Relaxed structures from a DFT study of interstitial Fe at the 90° Shockley partial in Si (Fd-3m)

They can include metastable forms and reference structures, such as a clean host or a free molecule. Learned potentials proposed many of the starting structures, and made any amorphous part.

The defect in the dipole's cell (FeSi576, net moment 2 μB), relaxed in r2SCAN:
577
Lattice="18.8433 -18.9121 -0.0004 21.0148 18.9121 -0.0003 0 0 15.3992" pbc="T T T"
Si 16.453 -12.991 0.048
Si 23.083 -12.989 0.045
Si 18.669 -12.202 0.04
Si 25.255 -12.154 0.036
Si 11.923 -9.86 0.033
Si 14.164 -9.055 0
Si 9.706 -5.788 0.047
Si 30.703 5.766 0.036
Si 26.253 9.058 0.002
Si 28.494 9.855 0.032
Si 15.172 12.164 0.032
Si 21.754 12.213 0.04
Si 17.343 13.001 0.042
Si 23.969 13.001 0.049
Si 21.006 -16.15 0.103
Si 16.551 -15.35 0.09
Si 7.476 -6.657 0.052
Si 9.696 -3.371 0.068
Si 31.79 -2.929 0.11
Si 5.068 -2.747 0.11
Si 35.354 2.753 0.108
Si 8.646 2.899 0.129
Si 30.713 3.32 0.056
Si 4.339 3.57 0.102
Si 32.938 6.647 0.05
Si 17.246 15.353 0.097
Si 23.871 15.36 0.094
Si 19.421 16.162 0.101
Si 37.948 -0.393 0.19
Si 2.481 0.405 0.195
Si 4.739 -0.391 0.262
Si 35.691 0.402 0.263
Si 9.091 0.62 0.533
Si 31.335 -0.684 0.573
Si 11.36 0.629 1.423
Si 29.041 -0.562 1.523
Si 15.743 -0.396 1.689
Si 24.657 0.414 1.721
Si 26.371 -5.917 1.845
Si 26.439 -3.577 1.811
Si 13.149 -3.474 1.823
Si 19.901 -3.541 1.826
Si 28.647 -2.867 1.783
Si 15.45 -2.742 1.818
Si 22.138 -2.735 1.818
Si 22.401 -0.384 1.762
Si 18.005 0.394 1.752
Si 18.284 2.743 1.813
Si 24.965 2.76 1.828
Si 11.775 2.911 1.783
Si 13.989 3.597 1.8
Si 20.519 3.551 1.827
Si 14.051 5.936 1.84
Si 15.292 -9.841 1.929
Si 21.947 -9.842 1.917
Si 28.52 -9.793 1.863
Si 17.525 -9.055 1.917
Si 24.143 -9.034 1.907
Si 30.737 -6.781 1.859
Si 17.559 -6.692 1.875
Si 24.166 -6.689 1.866
Si 13.085 -5.855 1.879
Si 19.793 -5.9 1.866
Si 27.26 3.506 1.866
Si 20.628 5.91 1.866
Si 27.328 5.879 1.893
Si 16.258 6.701 1.863
Si 22.861 6.703 1.877
Si 9.685 6.802 1.859
Si 16.282 9.045 1.904
Si 22.897 9.065 1.917
Si 11.903 9.814 1.863
Si 18.477 9.853 1.916
Si 25.129 9.85 1.931
Si 17.692 -16.142 2.024
Si 19.89 -15.348 2.019
Si 13.087 -13.022 1.982
Si 19.785 -12.992 1.971
Si 15.314 -12.212 1.967
Si 21.983 -12.196 1.963
Si 10.813 -9.028 1.959
Si 10.827 -6.622 1.96
Si 32.92 -5.988 1.964
Si 6.319 -5.886 1.982
Si 32.869 -3.658 2.035
Si 6.247 -3.513 2.021
Si 34.996 -2.763 2.034
Si 8.467 -2.648 2.03
Si 31.96 2.638 2.023
Si 5.438 2.77 2.038
Si 34.179 3.518 2.019
Si 7.566 3.663 2.04
Si 7.507 5.995 1.967
Si 29.593 6.618 1.955
Si 29.611 9.027 1.955
Si 18.443 12.208 1.961
Si 25.107 12.221 1.968
Si 20.64 13.004 1.97
Si 20.536 15.36 2.018
Si 22.733 16.154 2.026
Si 1.411 -0.398 2.113
Si 39.017 0.41 2.11
Si 34.632 -0.419 2.21
Si 5.807 0.424 2.21
Si 8.087 -0.31 2.391
Si 32.351 0.303 2.392
Si 12.374 -0.304 3.418
Si 28.016 0.331 3.48
Si 25.735 -0.391 3.62
Si 14.668 0.406 3.59
Si 29.645 -3.739 3.73
Si 16.553 -3.539 3.749
Si 23.202 -3.528 3.748
Si 18.814 -2.751 3.748
Si 25.423 -2.737 3.727
Si 12.026 -2.646 3.74
Si 19.078 -0.4 3.686
Si 21.331 0.411 3.694
Si 14.995 2.75 3.717
Si 17.219 3.536 3.742
Si 10.771 3.76 3.733
Si 18.638 -9.841 3.847
Si 25.225 -9.822 3.836
Si 14.168 -9.049 3.85
Si 20.853 -9.047 3.837
Si 27.422 -9.046 3.791
Si 14.198 -6.668 3.808
Si 20.885 -6.689 3.796
Si 27.425 -6.726 3.773
Si 29.642 -6.045 3.772
Si 16.453 -5.902 3.795
Si 23.099 -5.885 3.787
Si 28.392 2.666 3.766
Si 21.602 2.762 3.751
Si 23.861 3.553 3.757
Si 17.323 5.892 3.782
Si 23.965 5.916 3.799
Si 10.777 6.065 3.772
Si 12.996 6.742 3.77
Si 19.537 6.699 3.795
Si 26.217 6.689 3.819
Si 13 9.063 3.79
Si 19.571 9.057 3.835
Si 15.199 9.831 3.833
Si 21.785 9.852 3.847
Si 16.555 -15.349 3.942
Si 16.454 -12.989 3.898
Si 23.082 -12.99 3.894
Si 18.67 -12.201 3.89
Si 25.254 -12.156 3.886
Si 11.929 -9.85 3.883
Si 7.476 -6.656 3.901
Si 9.706 -5.787 3.897
Si 9.697 -3.371 3.918
Si 30.726 3.377 3.909
Si 30.717 5.793 3.893
Si 32.947 6.663 3.901
Si 26.251 9.066 3.855
Si 28.495 9.856 3.88
Si 15.173 12.163 3.882
Si 21.755 12.212 3.888
Si 17.345 12.999 3.892
Si 23.97 13.001 3.898
Si 17.248 15.351 3.95
Si 23.873 15.36 3.942
Si 21.007 -16.15 3.952
Si 31.776 -2.89 3.965
Si 5.069 -2.747 3.958
Si 37.951 -0.393 4.042
Si 2.486 0.405 4.042
Si 35.359 2.754 3.957
Si 8.645 2.899 3.978
Si 4.339 3.57 3.952
Si 19.423 16.161 3.952
Si 4.742 -0.391 4.11
Si 35.694 0.4 4.109
Si 31.331 -0.614 4.37
Si 9.089 0.62 4.382
Si 29.067 -0.61 5.304
Si 11.359 0.629 5.272
Si 15.744 -0.395 5.541
Si 28.652 -2.895 5.639
Si 22.408 -0.383 5.613
Si 18.007 0.394 5.606
Si 24.665 0.411 5.563
Si 11.774 2.911 5.632
Si 28.519 -9.795 5.714
Si 30.737 -6.783 5.708
Si 17.56 -6.691 5.725
Si 24.166 -6.69 5.716
Si 13.086 -5.853 5.729
Si 19.793 -5.899 5.717
Si 26.372 -5.92 5.694
Si 26.436 -3.581 5.658
Si 13.15 -3.473 5.673
Si 19.902 -3.54 5.678
Si 15.451 -2.741 5.668
Si 22.137 -2.733 5.67
Si 18.282 2.744 5.665
Si 24.967 2.756 5.675
Si 27.267 3.494 5.69
Si 13.988 3.598 5.65
Si 20.517 3.551 5.679
Si 14.05 5.937 5.691
Si 20.627 5.911 5.717
Si 27.333 5.873 5.736
Si 16.259 6.698 5.711
Si 22.859 6.704 5.728
Si 9.684 6.801 5.709
Si 16.284 9.039 5.75
Si 11.903 9.813 5.713
Si 13.091 -13.017 5.831
Si 19.786 -12.991 5.821
Si 15.318 -12.209 5.817
Si 21.984 -12.196 5.813
Si 15.294 -9.838 5.779
Si 21.947 -9.842 5.767
Si 17.526 -9.054 5.767
Si 10.814 -9.024 5.808
Si 24.143 -9.034 5.757
Si 10.828 -6.619 5.81
Si 32.919 -5.986 5.809
Si 6.319 -5.885 5.831
Si 7.506 5.994 5.817
Si 29.594 6.631 5.806
Si 29.61 9.036 5.807
Si 22.896 9.067 5.768
Si 18.478 9.852 5.765
Si 25.127 9.855 5.783
Si 18.445 12.205 5.809
Si 25.105 12.224 5.819
Si 20.642 13.003 5.819
Si 17.697 -16.141 5.874
Si 19.893 -15.347 5.87
Si 32.861 -3.655 5.874
Si 6.246 -3.512 5.871
Si 34.99 -2.761 5.881
Si 8.467 -2.647 5.88
Si 31.959 2.655 5.867
Si 5.436 2.77 5.888
Si 34.18 3.522 5.867
Si 7.565 3.662 5.891
Si 20.541 15.358 5.866
Si 22.736 16.153 5.875
Si 1.419 -0.398 5.96
Si 39.03 0.412 5.954
Si 34.625 -0.414 6.054
Si 5.805 0.423 6.061
Si 8.086 -0.31 6.242
Si 32.341 0.316 6.219
Si 12.372 -0.303 7.267
Si 28.056 0.316 7.301
Si 14.665 0.407 7.439
Si 19.085 -0.399 7.539
Si 25.76 -0.391 7.454
Si 21.341 0.41 7.547
Si 27.422 -9.046 7.642
Si 20.887 -6.687 7.646
Si 27.426 -6.726 7.624
Si 29.645 -6.049 7.624
Si 16.454 -5.901 7.645
Si 23.102 -5.883 7.637
Si 29.652 -3.745 7.589
Si 16.554 -3.538 7.6
Si 23.208 -3.526 7.597
Si 18.817 -2.75 7.6
Si 25.431 -2.734 7.576
Si 12.025 -2.646 7.59
Si 28.396 2.661 7.599
Si 14.993 2.75 7.567
Si 21.606 2.762 7.599
Si 17.216 3.539 7.592
Si 23.866 3.552 7.605
Si 10.771 3.759 7.584
Si 17.322 5.894 7.633
Si 23.967 5.915 7.648
Si 10.777 6.065 7.622
Si 12.995 6.744 7.621
Si 19.535 6.7 7.646
Si 12.999 9.066 7.642
Si 16.457 -12.987 7.748
Si 23.082 -12.99 7.745
Si 18.672 -12.2 7.74
Si 25.254 -12.156 7.736
Si 11.93 -9.847 7.732
Si 18.64 -9.84 7.697
Si 25.225 -9.822 7.687
Si 14.17 -9.047 7.7
Si 20.854 -9.046 7.687
Si 14.199 -6.666 7.658
Si 9.706 -5.786 7.747
Si 30.718 5.8 7.741
Si 26.22 6.685 7.663
Si 32.949 6.666 7.749
Si 19.57 9.059 7.686
Si 26.252 9.064 7.702
Si 15.202 9.823 7.678
Si 21.784 9.853 7.698
Si 28.493 9.862 7.73
Si 15.177 12.153 7.72
Si 21.754 12.213 7.74
Si 17.346 12.997 7.739
Si 21.005 -16.151 7.804
Si 16.557 -15.346 7.791
Si 7.475 -6.652 7.751
Si 9.696 -3.37 7.768
Si 31.784 -2.894 7.809
Si 5.069 -2.747 7.81
Si 35.363 2.758 7.804
Si 8.645 2.899 7.828
Si 30.728 3.385 7.752
Si 4.338 3.569 7.803
Si 23.969 13.002 7.75
Si 17.253 15.35 7.791
Si 23.872 15.361 7.795
Si 19.427 16.16 7.796
Si 37.964 -0.393 7.881
Si 2.482 0.404 7.896
Si 35.715 0.405 7.94
Si 4.739 -0.391 7.963
Si 31.335 -0.615 8.192
Si 9.089 0.62 8.233
Si 11.359 0.629 9.123
Si 29.081 -0.6 9.159
Si 15.741 -0.395 9.389
Si 24.702 0.407 9.413
Si 26.375 -5.915 9.545
Si 26.444 -3.575 9.508
Si 13.149 -3.473 9.523
Si 19.908 -3.538 9.528
Si 28.66 -2.885 9.491
Si 15.449 -2.741 9.517
Si 22.146 -2.731 9.52
Si 22.432 -0.383 9.462
Si 18.002 0.395 9.452
Si 18.281 2.744 9.513
Si 24.973 2.755 9.521
Si 11.774 2.911 9.483
Si 27.269 3.492 9.528
Si 13.988 3.598 9.501
Si 20.516 3.552 9.525
Si 14.05 5.937 9.541
Si 15.296 -9.837 9.629
Si 21.948 -9.841 9.617
Si 28.52 -9.794 9.565
Si 17.528 -9.052 9.617
Si 24.144 -9.032 9.607
Si 30.735 -6.775 9.565
Si 17.563 -6.689 9.575
Si 24.169 -6.687 9.566
Si 32.928 -6.007 9.647
Si 13.085 -5.854 9.579
Si 19.797 -5.897 9.567
Si 20.627 5.911 9.565
Si 27.334 5.87 9.58
Si 16.258 6.701 9.563
Si 22.859 6.704 9.576
Si 9.685 6.802 9.559
Si 16.282 9.044 9.603
Si 22.896 9.067 9.618
Si 11.901 9.818 9.567
Si 18.477 9.854 9.616
Si 25.128 9.851 9.631
Si 17.691 -16.142 9.727
Si 19.889 -15.348 9.721
Si 13.093 -13.015 9.679
Si 19.786 -12.992 9.672
Si 15.32 -12.207 9.667
Si 21.983 -12.196 9.664
Si 10.814 -9.024 9.658
Si 10.828 -6.62 9.66
Si 6.319 -5.886 9.683
Si 32.884 -3.685 9.698
Si 6.246 -3.513 9.722
Si 35 -2.765 9.722
Si 8.467 -2.648 9.73
Si 31.962 2.661 9.703
Si 5.437 2.77 9.738
Si 34.181 3.526 9.714
Si 7.566 3.663 9.741
Si 7.506 5.995 9.668
Si 29.592 6.638 9.65
Si 29.608 9.039 9.655
Si 18.442 12.208 9.661
Si 25.106 12.222 9.669
Si 20.639 13.004 9.67
Si 20.536 15.36 9.718
Si 22.732 16.154 9.727
Si 1.41 -0.398 9.815
Si 39.016 0.41 9.811
Si 34.657 -0.414 9.877
Si 5.806 0.423 9.911
Si 32.397 0.325 9.997
Si 8.086 -0.31 10.092
Si 12.373 -0.304 11.118
Si 28.112 0.317 11.194
Si 25.798 -0.389 11.313
Si 14.666 0.406 11.289
Si 16.552 -3.539 11.448
Si 23.217 -3.523 11.448
Si 18.814 -2.751 11.446
Si 25.442 -2.728 11.429
Si 12.025 -2.646 11.44
Si 19.079 -0.4 11.381
Si 21.334 0.41 11.382
Si 28.393 2.666 11.439
Si 14.995 2.75 11.417
Si 21.602 2.761 11.445
Si 17.218 3.539 11.442
Si 23.86 3.552 11.446
Si 10.771 3.76 11.434
Si 18.639 -9.841 11.548
Si 25.227 -9.819 11.537
Si 14.168 -9.048 11.549
Si 20.855 -9.045 11.537
Si 27.423 -9.042 11.492
Si 14.198 -6.667 11.508
Si 20.89 -6.686 11.496
Si 27.429 -6.721 11.474
Si 29.641 -6.025 11.48
Si 16.453 -5.902 11.494
Si 23.106 -5.88 11.487
Si 29.654 -3.715 11.453
Si 17.322 5.895 11.483
Si 23.966 5.914 11.495
Si 10.778 6.065 11.472
Si 12.996 6.743 11.471
Si 19.536 6.7 11.495
Si 26.22 6.679 11.509
Si 13 9.064 11.491
Si 19.57 9.058 11.536
Si 15.2 9.83 11.532
Si 21.785 9.853 11.547
Si 16.547 -15.35 11.644
Si 16.454 -12.99 11.598
Si 23.083 -12.989 11.595
Si 18.67 -12.201 11.59
Si 25.255 -12.154 11.586
Si 11.93 -9.85 11.582
Si 7.475 -6.656 11.603
Si 9.706 -5.788 11.598
Si 9.696 -3.371 11.619
Si 31.816 -2.934 11.623
Si 30.715 3.396 11.579
Si 30.715 5.805 11.581
Si 32.948 6.663 11.598
Si 26.253 9.059 11.551
Si 28.493 9.856 11.583
Si 15.173 12.162 11.578
Si 21.754 12.213 11.59
Si 17.343 13.002 11.592
Si 23.969 13.001 11.6
Si 17.244 15.356 11.647
Si 23.871 15.36 11.644
Si 21.007 -16.15 11.653
Si 5.068 -2.747 11.66
Si 37.943 -0.393 11.743
Si 2.482 0.405 11.745
Si 35.348 2.752 11.657
Si 8.646 2.899 11.678
Si 4.339 3.57 11.653
Si 19.421 16.163 11.651
Si 4.739 -0.391 11.812
Si 35.681 0.397 11.806
Si 31.422 -0.656 11.916
Si 9.089 0.62 12.083
Si 11.359 0.629 12.972
Si 29.276 -0.486 13.05
Si 15.743 -0.396 13.238
Si 24.662 0.413 13.227
Si 22.404 -0.385 13.301
Si 18.006 0.395 13.301
Si 11.774 2.911 13.332
Si 28.52 -9.794 13.414
Si 30.735 -6.777 13.41
Si 17.558 -6.693 13.424
Si 24.182 -6.674 13.415
Si 13.084 -5.856 13.428
Si 19.792 -5.901 13.415
Si 26.392 -5.891 13.393
Si 13.149 -3.474 13.373
Si 19.901 -3.542 13.374
Si 26.489 -3.543 13.354
Si 28.701 -2.781 13.353
Si 15.45 -2.742 13.367
Si 22.137 -2.735 13.363
Si 18.284 2.744 13.363
Si 24.959 2.756 13.364
Si 27.255 3.482 13.367
Si 13.989 3.597 13.35
Si 20.519 3.551 13.376
Si 14.051 5.936 13.39
Si 20.628 5.91 13.415
Si 27.329 5.862 13.43
Si 16.258 6.702 13.413
Si 22.861 6.703 13.425
Si 9.685 6.802 13.409
Si 11.902 9.817 13.414
Si 13.082 -13.029 13.531
Si 19.787 -12.99 13.521
Si 15.311 -12.216 13.517
Si 21.986 -12.192 13.513
Si 15.29 -9.844 13.479
Si 21.953 -9.835 13.467
Si 17.523 -9.057 13.467
Si 10.812 -9.03 13.508
Si 24.151 -9.022 13.456
Si 10.827 -6.623 13.51
Si 32.921 -5.991 13.51
Si 6.318 -5.886 13.533
Si 31.927 2.64 13.511
Si 7.507 5.995 13.517
Si 29.59 6.618 13.501
Si 16.282 9.045 13.453
Si 29.608 9.027 13.509
Si 22.897 9.066 13.467
Si 25.128 9.85 13.481
Si 18.477 9.854 13.465
Si 18.442 12.208 13.51
Si 25.106 12.22 13.519
Si 20.639 13.004 13.52
Si 17.694 -16.141 13.574
Si 19.891 -15.346 13.569
Si 32.87 -3.662 13.563
Si 6.245 -3.513 13.572
Si 34.99 -2.754 13.584
Si 8.466 -2.648 13.58
Si 5.437 2.77 13.588
Si 34.162 3.507 13.573
Si 7.566 3.663 13.591
Si 20.536 15.36 13.568
Si 22.732 16.154 13.576
Si 1.411 -0.398 13.662
Si 39.017 0.411 13.659
Si 34.615 -0.406 13.768
Si 32.312 0.296 13.808
Si 5.806 0.423 13.761
Si 8.086 -0.31 13.942
Fe 30.103 0.864 14.897
Si 12.374 -0.304 14.967
Si 25.661 -0.42 15.15
Si 27.893 0.336 15.117
Si 14.667 0.406 15.138
Si 19.08 -0.4 15.233
Si 21.335 0.41 15.236
Si 27.422 -9.043 15.34
Si 20.883 -6.692 15.344
Si 27.426 -6.722 15.322
Si 29.641 -6.039 15.325
Si 16.451 -5.904 15.344
Si 23.097 -5.89 15.334
Si 29.642 -3.731 15.284
Si 16.552 -3.541 15.298
Si 23.196 -3.536 15.292
Si 18.814 -2.752 15.296
Si 25.421 -2.764 15.27
Si 12.025 -2.646 15.289
Si 14.995 2.75 15.267
Si 28.319 2.681 15.319
Si 21.606 2.761 15.298
Si 17.218 3.538 15.291
Si 23.867 3.551 15.302
Si 10.772 3.76 15.283
Si 17.323 5.894 15.333
Si 23.967 5.914 15.346
Si 10.778 6.065 15.321
Si 12.997 6.743 15.32
Si 19.537 6.7 15.345
Si 13 9.064 15.339
Si 18.637 -9.843 15.396
Si 25.226 -9.82 15.386
Si 20.852 -9.049 15.386
Si 14.196 -6.672 15.358
Si 26.221 6.678 15.362
Si 19.57 9.058 15.385
Si 15.199 9.832 15.383
Si 21.785 9.853 15.397
